Relaxed structures from a DFT study of O2 adsorbed on Ru(10-15) precovered with 5.9 C2H5 per nm²

They can include metastable forms and reference structures, such as a clean host or a free molecule. Learned potentials proposed many of the starting structures, and made any amorphous part.

A slab (C16H40O2Ru80), relaxed in rev-vdW-DF2 with the first 40 atoms held:
138
Lattice="12.5651 0 0 -1.1695 10.7792 0 0 0 25" pbc="T T F"
Ru 6.883 0.747 6
Ru 6.591 3.442 6
Ru 6.299 6.136 6
Ru 6.006 8.831 6
Ru 0.308 0.034 6.134
Ru 0.016 2.728 6.134
Ru -0.276 5.423 6.134
Ru -0.569 8.118 6.134
Ru 4.544 1.856 6.803
Ru 4.252 4.551 6.803
Ru 3.96 7.246 6.803
Ru 3.667 9.941 6.803
Ru 10.535 1.143 6.937
Ru 10.242 3.838 6.937
Ru 9.95 6.533 6.937
Ru 9.657 9.227 6.937
Ru 2.498 0.271 7.607
Ru 2.205 2.966 7.607
Ru 1.913 5.661 7.607
Ru 1.621 8.355 7.607
Ru 8.196 2.252 7.741
Ru 7.903 4.947 7.741
Ru 7.611 7.642 7.741
Ru 7.318 10.337 7.741
Ru 0.159 1.381 8.411
Ru -0.134 4.075 8.411
Ru -0.426 6.77 8.411
Ru -0.718 9.465 8.411
Ru 6.149 0.667 8.544
Ru 5.857 3.362 8.544
Ru 5.564 6.057 8.544
Ru 5.272 8.752 8.544
Ru 10.385 2.49 9.214
Ru 10.092 5.185 9.214
Ru 9.8 7.88 9.214
Ru 9.508 10.574 9.214
Ru 3.81 1.777 9.348
Ru 3.518 4.471 9.348
Ru 3.225 7.166 9.348
Ru 2.933 9.861 9.348
Ru 8.355 0.909 9.997
Ru 8.039 3.58 10.015
Ru 7.76 6.302 10.006
Ru 7.464 8.981 10.004
Ru 1.775 0.194 10.113
Ru 1.476 2.895 10.125
Ru 1.187 5.585 10.132
Ru 0.875 8.274 10.116
Ru 5.99 2.006 10.765
Ru 5.695 4.69 10.798
Ru 5.402 7.414 10.802
Ru 5.126 10.08 10.785
Ru 11.983 1.291 10.917
Ru 11.695 4.034 10.919
Ru 11.403 6.666 10.915
Ru 11.095 9.404 10.913
Ru 3.942 0.427 11.641
Ru 3.635 3.112 11.62
Ru 3.026 8.509 11.589
Ru 9.656 2.405 11.707
Ru 9.332 5.074 11.718
Ru 3.357 5.84 11.651
Ru 9.052 7.802 11.714
Ru 8.747 10.468 11.738
Ru 1.309 4.269 12.327
Ru 1.01 6.898 12.322
Ru 1.525 1.512 12.365
Ru 0.676 9.655 12.365
Ru 7.587 0.803 12.455
Ru 7.297 3.57 12.484
Ru 6.972 6.202 12.451
Ru 6.704 8.872 12.462
Ru 11.823 2.733 13.064
Ru 11.222 7.966 13.062
Ru 10.987 10.769 13.136
Ru 5.262 1.909 13.286
Ru 4.946 4.657 13.323
Ru 11.732 5.361 13.345
Ru 4.492 10.067 13.271
Ru 4.678 7.303 13.379
H 9.42 4.975 13.811
C 8.32 4.723 14.004
O 1.331 0.685 14.291
H 7.899 0.88 14.289
H 7.911 5.747 14.272
O 0.986 10.231 14.271
H 1.636 7.989 14.429
H 3.167 2.261 14.525
C 6.815 0.539 14.617
H 3.595 3.925 14.645
H 3.33 9.619 14.726
C 4.05 2.885 14.765
H -0.751 8.036 14.842
H 10.279 0.574 14.933
H 6.349 1.562 14.872
H 11.753 2.773 14.924
H 5.861 5.102 14.932
C 3.696 8.527 14.869
H 9.355 9.599 14.879
C 11.931 3.93 15.011
C 11.572 6.9 14.988
C 9.882 10.565 14.962
H 8.925 2.966 15.134
C 5.384 6.144 15.122
C 2.389 7.808 15.216
H 1.515 3.725 15.311
C 8.311 3.869 15.282
H 2.517 6.721 15.309
H 6.316 6.72 15.279
H 9.426 7.007 15.441
H 7.296 3.54 15.546
H -0.054 6.64 15.499
H 11.03 4.184 15.595
H 4.359 8.577 15.743
C 0.623 4.028 15.878
H 6.508 9.752 15.857
C 10.387 6.834 15.951
C 5.959 10.697 15.986
H 8.715 4.426 16.147
C 4.471 2.657 16.215
H 0.785 5.053 16.245
H 1.965 8.191 16.163
H -1.004 9.933 16.221
C 10.721 10.646 16.229
H 12.332 0.864 16.369
H 4.59 1.579 16.408
H 3.722 5.422 16.38
H 5.413 3.156 16.486
H 10.337 5.857 16.454
C 4.652 6.001 16.458
H 5.033 10.488 16.541
H 7.748 0.592 16.604
H 10.481 7.598 16.742
H 0.553 3.37 16.763
H 3.696 3.02 16.913
H 4.397 6.978 16.89
H 10.099 10.424 17.117
H 5.296 5.487 17.192

A slab (C16H40O2Ru80), relaxed in rev-vdW-DF2 with the first 40 atoms held:
138
Lattice="12.5651 0 0 -1.1695 10.7792 0 0 0 25" pbc="T T F"
Ru 6.883 0.747 6
Ru 6.591 3.442 6
Ru 6.299 6.136 6
Ru 6.006 8.831 6
Ru 0.308 0.034 6.134
Ru 0.016 2.728 6.134
Ru -0.276 5.423 6.134
Ru -0.569 8.118 6.134
Ru 4.544 1.856 6.803
Ru 4.252 4.551 6.803
Ru 3.96 7.246 6.803
Ru 3.667 9.941 6.803
Ru 10.535 1.143 6.937
Ru 10.242 3.838 6.937
Ru 9.95 6.533 6.937
Ru 9.657 9.227 6.937
Ru 2.498 0.271 7.607
Ru 2.205 2.966 7.607
Ru 1.913 5.661 7.607
Ru 1.621 8.355 7.607
Ru 8.196 2.252 7.741
Ru 7.903 4.947 7.741
Ru 7.611 7.642 7.741
Ru 7.318 10.337 7.741
Ru 0.159 1.381 8.411
Ru -0.134 4.075 8.411
Ru -0.426 6.77 8.411
Ru -0.718 9.465 8.411
Ru 6.149 0.667 8.544
Ru 5.857 3.362 8.544
Ru 5.564 6.057 8.544
Ru 5.272 8.752 8.544
Ru 10.385 2.49 9.214
Ru 10.092 5.185 9.214
Ru 9.8 7.88 9.214
Ru 9.508 10.574 9.214
Ru 3.81 1.777 9.348
Ru 3.518 4.471 9.348
Ru 3.225 7.166 9.348
Ru 2.933 9.861 9.348
Ru 8.351 0.908 9.998
Ru 8.042 3.596 10
Ru 7.766 6.297 9.999
Ru 7.456 8.972 10.011
Ru 1.783 0.203 10.121
Ru 1.461 2.892 10.121
Ru 1.192 5.598 10.133
Ru 0.893 8.271 10.096
Ru 5.99 2.027 10.795
Ru 5.708 4.692 10.787
Ru 5.401 7.394 10.761
Ru 5.108 10.081 10.791
Ru 11.412 6.683 10.927
Ru 11.105 9.398 10.908
Ru 11.986 1.31 10.956
Ru 11.677 3.993 10.968
Ru 3.619 3.116 11.593
Ru 3.056 8.499 11.622
Ru 3.958 0.458 11.654
Ru 9.636 2.42 11.709
Ru 9.338 5.089 11.701
Ru 3.358 5.82 11.653
Ru 9.084 7.796 11.691
Ru 8.757 10.46 11.732
Ru 1.612 1.514 12.324
Ru 1.306 4.243 12.322
Ru 0.727 9.624 12.3
Ru 7.569 0.817 12.432
Ru 6.988 6.205 12.448
Ru 0.937 6.89 12.422
Ru 7.287 3.485 12.456
Ru 6.711 8.959 12.471
Ru 11.3 8.138 13.122
Ru 11.17 10.704 13.129
Ru 11.863 2.629 13.166
Ru 11.506 5.403 13.159
Ru 5.085 4.681 13.278
Ru 4.684 7.327 13.287
Ru 4.38 10.056 13.319
Ru 5.301 1.91 13.384
H 8.84 10.357 13.715
C 7.737 10.12 13.942
H 8.517 0.387 14.182
H 7.29 6.286 14.297
H 2.346 2.425 14.518
H 9.323 4.753 14.55
C 0.758 6.329 14.516
H 9.428 6.515 14.474
H 2.627 7.822 14.521
H 1.849 4.438 14.566
C 6.207 5.96 14.618
H 0.346 2.739 14.734
C 9.996 5.609 14.732
H 3.039 9.457 14.672
H 4.023 4.16 14.783
H -0.241 5.848 14.82
H 5.754 7.003 14.848
C 3.516 8.421 14.775
C 10.746 2.268 14.919
C 4.38 3.075 14.925
O 10.927 8.692 14.949
H 5.355 10.505 14.899
H 10.334 1.262 15.013
O 10.853 10.128 14.979
C 6.088 0.778 15.111
H 10.003 3.042 15.123
C 1.799 5.401 15.116
H 2.808 5.83 15.066
H 0.674 7.271 15.085
H 7.037 1.338 15.203
H 8.38 8.435 15.159
C 3.103 2.328 15.316
C 7.806 9.365 15.28
H 3.266 1.252 15.447
C 12.092 2.453 15.533
H 6.801 9.108 15.646
H 5.071 3.143 15.774
H 7.056 4.444 15.929
H -0.051 1.536 15.964
C 6.488 5.383 16.014
H 8.319 9.966 16.051
H 12.179 3.308 16.217
H 1.57 5.145 16.169
C 10.424 5.691 16.195
C 3.95 8.183 16.221
H 2.669 2.721 16.256
H 11.001 6.606 16.397
H 4.072 7.107 16.415
H 4.527 0.08 16.51
C 5.461 0.657 16.5
H 11.017 4.827 16.527
H 5.55 5.17 16.546
H 4.899 8.673 16.479
H 7.076 6.085 16.63
H 9.532 5.728 16.848
H 5.245 1.64 16.941
H 3.188 8.549 16.932
H 6.163 0.152 17.186

A slab (C16H40O2Ru80), relaxed in rev-vdW-DF2 with the first 40 atoms held:
138
Lattice="12.5651 0 0 -1.1695 10.7792 0 0 0 25" pbc="T T F"
Ru 6.883 0.747 6
Ru 6.591 3.442 6
Ru 6.299 6.136 6
Ru 6.006 8.831 6
Ru 0.308 0.034 6.134
Ru 0.016 2.728 6.134
Ru -0.276 5.423 6.134
Ru -0.569 8.118 6.134
Ru 4.544 1.856 6.803
Ru 4.252 4.551 6.803
Ru 3.96 7.246 6.803
Ru 3.667 9.941 6.803
Ru 10.535 1.143 6.937
Ru 10.242 3.838 6.937
Ru 9.95 6.533 6.937
Ru 9.657 9.227 6.937
Ru 2.498 0.271 7.607
Ru 2.205 2.966 7.607
Ru 1.913 5.661 7.607
Ru 1.621 8.355 7.607
Ru 8.196 2.252 7.741
Ru 7.903 4.947 7.741
Ru 7.611 7.642 7.741
Ru 7.318 10.337 7.741
Ru 0.159 1.381 8.411
Ru -0.134 4.075 8.411
Ru -0.426 6.77 8.411
Ru -0.718 9.465 8.411
Ru 6.149 0.667 8.544
Ru 5.857 3.362 8.544
Ru 5.564 6.057 8.544
Ru 5.272 8.752 8.544
Ru 10.385 2.49 9.214
Ru 10.092 5.185 9.214
Ru 9.8 7.88 9.214
Ru 9.508 10.574 9.214
Ru 3.81 1.777 9.348
Ru 3.518 4.471 9.348
Ru 3.225 7.166 9.348
Ru 2.933 9.861 9.348
Ru 8.357 0.911 10.008
Ru 8.043 3.591 10.005
Ru 7.766 6.298 9.999
Ru 7.456 8.973 10.015
Ru 1.782 0.198 10.116
Ru 1.463 2.887 10.118
Ru 1.191 5.595 10.129
Ru 0.891 8.27 10.095
Ru 5.988 2.026 10.798
Ru 5.705 4.689 10.786
Ru 5.399 7.393 10.763
Ru 5.109 10.082 10.794
Ru 11.981 1.305 10.944
Ru 11.669 4.007 10.925
Ru 11.413 6.686 10.927
Ru 11.105 9.396 10.912
Ru 3.613 3.116 11.59
Ru 3.051 8.497 11.626
Ru 3.957 0.455 11.652
Ru 9.662 2.43 11.711
Ru 9.337 5.084 11.701
Ru 3.355 5.815 11.654
Ru 9.083 7.795 11.694
Ru 8.756 10.464 11.75
Ru 1.589 1.526 12.329
Ru 1.269 4.203 12.324
Ru 0.728 9.621 12.301
Ru 7.569 0.816 12.442
Ru 0.945 6.888 12.422
Ru 7.282 3.484 12.46
Ru 6.988 6.2 12.45
Ru 6.71 8.959 12.471
Ru 11.302 8.134 13.112
Ru 11.158 10.711 13.149
Ru 11.923 2.63 13.151
Ru 11.509 5.379 13.158
Ru 5.079 4.676 13.275
Ru 4.681 7.32 13.289
Ru 4.38 10.056 13.322
Ru 5.287 1.91 13.383
H 8.84 10.393 13.745
C 7.737 10.13 13.943
H 8.51 0.384 14.216
H 7.29 6.271 14.296
H 2.26 2.468 14.525
H 9.366 6.234 14.5
C 0.755 6.351 14.514
H 2.648 7.805 14.523
H 9.498 4.471 14.645
C 6.206 5.944 14.618
H 3.969 4.154 14.749
H 1.77 4.431 14.661
H 3.033 9.447 14.67
C 10.048 5.416 14.778
H -0.259 5.899 14.808
C 3.526 8.419 14.778
C 4.328 3.071 14.906
H 5.752 6.983 14.854
O 10.906 8.646 14.938
H 5.337 10.511 14.912
O 10.842 10.076 14.981
C 6.063 0.783 15.116
H 2.791 5.813 15.083
H 0.674 7.306 15.063
H 8.368 8.388 15.086
H 7.009 1.347 15.219
C 11.861 2.416 15.24
C 1.768 5.42 15.157
C 7.788 9.308 15.244
C 3.047 2.32 15.287
H 3.2 1.236 15.361
H 9.67 2.598 15.373
H 12.185 3.433 15.532
H 0.074 1.715 15.58
H 6.779 9.03 15.58
H 10.318 0.984 15.748
C 10.507 2.06 15.845
H 5.007 3.147 15.764
H 7.056 4.412 15.911
C 6.493 5.354 16.007
H 8.284 9.87 16.054
H 1.536 5.235 16.224
C 10.504 5.604 16.222
C 3.96 8.191 16.225
H 2.644 2.67 16.256
H 10.921 6.609 16.389
H 4.09 7.116 16.423
H 4.472 0.099 16.488
C 5.412 0.666 16.495
H 11.248 4.86 16.546
H 5.557 5.144 16.544
H 4.905 8.689 16.484
H 7.09 6.047 16.625
H 5.198 1.651 16.931
H 10.484 2.303 16.924
H 9.639 5.497 16.903
H 3.194 8.552 16.933
H 6.098 0.157 17.193

A slab (C16H40O2Ru80), relaxed in rev-vdW-DF2 with the first 40 atoms held:
138
Lattice="12.5651 0 0 -1.1695 10.7792 0 0 0 25" pbc="T T F"
Ru 6.883 0.747 6
Ru 6.591 3.442 6
Ru 6.299 6.136 6
Ru 6.006 8.831 6
Ru 0.308 0.034 6.134
Ru 0.016 2.728 6.134
Ru -0.276 5.423 6.134
Ru -0.569 8.118 6.134
Ru 4.544 1.856 6.803
Ru 4.252 4.551 6.803
Ru 3.96 7.246 6.803
Ru 3.667 9.941 6.803
Ru 10.535 1.143 6.937
Ru 10.242 3.838 6.937
Ru 9.95 6.533 6.937
Ru 9.657 9.227 6.937
Ru 2.498 0.271 7.607
Ru 2.205 2.966 7.607
Ru 1.913 5.661 7.607
Ru 1.621 8.355 7.607
Ru 8.196 2.252 7.741
Ru 7.903 4.947 7.741
Ru 7.611 7.642 7.741
Ru 7.318 10.337 7.741
Ru 0.159 1.381 8.411
Ru -0.134 4.075 8.411
Ru -0.426 6.77 8.411
Ru -0.718 9.465 8.411
Ru 6.149 0.667 8.544
Ru 5.857 3.362 8.544
Ru 5.564 6.057 8.544
Ru 5.272 8.752 8.544
Ru 10.385 2.49 9.214
Ru 10.092 5.185 9.214
Ru 9.8 7.88 9.214
Ru 9.508 10.574 9.214
Ru 3.81 1.777 9.348
Ru 3.518 4.471 9.348
Ru 3.225 7.166 9.348
Ru 2.933 9.861 9.348
Ru 8.352 0.911 10.004
Ru 8.046 3.597 10.01
Ru 7.759 6.295 10.017
Ru 7.472 8.983 10.008
Ru 1.769 0.193 10.107
Ru 1.475 2.899 10.124
Ru 1.183 5.584 10.131
Ru 0.877 8.271 10.116
Ru 6.001 2.022 10.784
Ru 5.702 4.699 10.796
Ru 5.401 7.406 10.797
Ru 5.114 10.084 10.785
Ru 11.983 1.29 10.923
Ru 11.683 4.027 10.922
Ru 11.4 6.665 10.912
Ru 11.091 9.409 10.917
Ru 3.94 0.425 11.627
Ru 3.635 3.107 11.616
Ru 3.345 5.832 11.648
Ru 3.018 8.512 11.589
Ru 9.652 2.425 11.701
Ru 9.338 5.103 11.726
Ru 9.047 7.785 11.724
Ru 8.759 10.48 11.725
Ru 1.299 4.264 12.326
Ru 1.008 6.899 12.318
Ru 1.539 1.519 12.358
Ru 6.995 6.202 12.439
Ru 0.682 9.65 12.358
Ru 7.551 0.773 12.474
Ru 7.307 3.486 12.513
Ru 6.716 8.857 12.46
Ru 12.193 0.002 13.148
Ru 11.833 2.737 13.074
Ru 11.207 7.962 13.064
Ru 5.248 1.886 13.265
Ru 4.965 4.647 13.3
Ru 11.699 5.362 13.345
Ru 4.657 7.26 13.344
Ru 4.494 10.025 13.259
O 1.376 0.688 14.28
O 1.021 10.228 14.261
H 7.964 0.653 14.37
H 8.918 2.515 14.419
H 1.652 7.863 14.401
C 8.072 3.218 14.529
H 3.33 2.236 14.648
H 7.419 8.979 14.639
H 3.702 3.923 14.749
H 9.301 4.999 14.675
H 3.263 9.593 14.674
C 5.998 10.669 14.707
C 4.202 2.906 14.814
H 5.968 5.112 14.802
H -0.663 8.044 14.799
C 3.679 8.524 14.839
H 11.78 2.801 14.94
H 10.361 0.538 14.992
C 12 3.951 15.01
C 5.54 6.184 15.008
C 11.623 6.92 14.988
H 9.576 9.585 14.96
C 10.022 10.591 15.017
H 7.3 2.694 15.116
H 6.512 6.713 15.065
H 1.595 3.701 15.174
C 2.411 7.746 15.198
C 8.568 4.437 15.279
H 2.6 6.671 15.327
C 6.815 9.566 15.376
H 6.622 0.48 15.465
H 0.014 6.636 15.451
H 11.147 4.233 15.646
H 7.774 5.144 15.554
H 9.52 7.134 15.591
H 4.321 8.61 15.725
C 0.747 4.035 15.789
H 6.179 8.852 15.914
C 10.508 6.938 16.034
H 0.956 5.062 16.125
H 1.961 8.136 16.131
H 7.548 9.977 16.092
C 4.795 2.685 16.203
H 9.064 4.135 16.222
H -0.816 10.076 16.255
C 10.874 10.744 16.265
H 12.431 0.987 16.383
H 5.048 1.625 16.358
H 5.703 3.277 16.386
H 4 5.513 16.429
C 4.939 6.084 16.412
H 10.451 5.981 16.573
H 0.722 3.394 16.69
H 4.729 7.076 16.837
H 10.702 7.723 16.784
H 4.06 2.951 16.984
H 5.641 5.584 17.101
H 10.278 10.504 17.166

A slab (C16H40Ru80), relaxed in rev-vdW-DF2 with the first 40 atoms held:
136
Lattice="12.5651 0 0 -1.1695 10.7792 0 0 0 25" pbc="T T F"
Ru 6.883 0.747 6
Ru 6.591 3.442 6
Ru 6.299 6.136 6
Ru 6.006 8.831 6
Ru 0.308 0.034 6.134
Ru 0.016 2.728 6.134
Ru -0.276 5.423 6.134
Ru -0.569 8.118 6.134
Ru 4.544 1.856 6.803
Ru 4.252 4.551 6.803
Ru 3.96 7.246 6.803
Ru 3.667 9.941 6.803
Ru 10.535 1.143 6.937
Ru 10.242 3.838 6.937
Ru 9.95 6.533 6.937
Ru 9.657 9.227 6.937
Ru 2.498 0.271 7.607
Ru 2.205 2.966 7.607
Ru 1.913 5.661 7.607
Ru 1.621 8.355 7.607
Ru 8.196 2.252 7.741
Ru 7.903 4.947 7.741
Ru 7.611 7.642 7.741
Ru 7.318 10.337 7.741
Ru 0.159 1.381 8.411
Ru -0.134 4.075 8.411
Ru -0.426 6.77 8.411
Ru -0.718 9.465 8.411
Ru 6.149 0.667 8.544
Ru 5.857 3.362 8.544
Ru 5.564 6.057 8.544
Ru 5.272 8.752 8.544
Ru 10.385 2.49 9.214
Ru 10.092 5.185 9.214
Ru 9.8 7.88 9.214
Ru 9.508 10.574 9.214
Ru 3.81 1.777 9.348
Ru 3.518 4.471 9.348
Ru 3.225 7.166 9.348
Ru 2.933 9.861 9.348
Ru 8.356 0.91 10.002
Ru 8.039 3.582 10.02
Ru 7.762 6.303 10.012
Ru 7.46 8.982 10.008
Ru 1.773 0.195 10.126
Ru 1.473 2.883 10.118
Ru 1.188 5.584 10.12
Ru 0.876 8.278 10.113
Ru 5.99 2.006 10.762
Ru 5.698 4.693 10.796
Ru 5.4 7.417 10.805
Ru 5.124 10.084 10.79
Ru 11.987 1.292 10.927
Ru 11.69 4.03 10.932
Ru 11.399 6.664 10.922
Ru 11.096 9.407 10.92
Ru 3.637 3.118 11.616
Ru 3.363 5.844 11.646
Ru 3.025 8.508 11.593
Ru 3.929 0.419 11.664
Ru 9.659 2.404 11.702
Ru 9.331 5.077 11.722
Ru 9.053 7.81 11.708
Ru 8.757 10.477 11.71
Ru 1.545 1.522 12.339
Ru 1.32 4.258 12.322
Ru 1.022 6.893 12.313
Ru 0.673 9.637 12.328
Ru 7.589 0.812 12.453
Ru 7.286 3.575 12.489
Ru 6.965 6.205 12.46
Ru 6.697 8.871 12.468
Ru 11.887 2.706 13.074
Ru 11.288 7.984 13.067
Ru 11.03 10.739 13.135
Ru 5.262 1.929 13.284
Ru 4.943 4.658 13.321
Ru 11.751 5.354 13.342
Ru 4.495 10.083 13.282
Ru 4.669 7.327 13.393
H 9.402 4.999 13.816
C 8.302 4.747 14.006
H 7.92 0.917 14.275
H 7.887 5.772 14.273
H 3.083 2.252 14.488
C 6.843 0.559 14.612
H 3.569 3.893 14.637
H 1.597 8.414 14.563
C 3.988 2.841 14.749
H -0.721 8.033 14.841
H 3.482 9.723 14.817
H 6.364 1.573 14.876
H 11.797 2.77 14.925
C 3.734 8.586 14.904
C 11.922 3.935 15.02
H 5.798 5.09 14.958
C 11.597 6.892 14.983
H 8.895 2.992 15.145
C 5.289 6.122 15.134
H 9.669 9.624 15.141
C 10.198 10.59 15.07
H 10.602 0.603 15.154
H 2.317 6.918 15.182
C 8.288 3.9 15.289
C 2.357 8.015 15.259
H 1.504 3.861 15.399
H 6.205 6.704 15.358
H 9.454 6.993 15.444
H -0.026 6.636 15.491
H 7.27 3.58 15.556
H 10.991 4.153 15.571
H 4.412 8.562 15.768
H 6.575 9.774 15.827
C 0.571 4.069 15.943
C 10.417 6.832 15.953
C 6.021 10.714 15.972
H 0.423 0.904 16.064
H 8.698 4.459 16.149
H -0.536 9.929 16.084
C 11.275 10.73 16.145
C 4.394 2.584 16.2
H 3.504 5.442 16.234
H 2.058 8.295 16.288
H 4.509 1.504 16.377
H 0.647 5.079 16.372
C 4.461 5.953 16.409
H 5.341 3.071 16.478
H 10.376 5.86 16.466
H 5.111 10.495 16.549
H 7.818 0.612 16.577
H 10.509 7.606 16.736
H 0.513 3.362 16.791
H 3.622 2.947 16.901
H 4.236 6.922 16.874
H 5.018 5.364 17.157
H 10.83 10.687 17.159
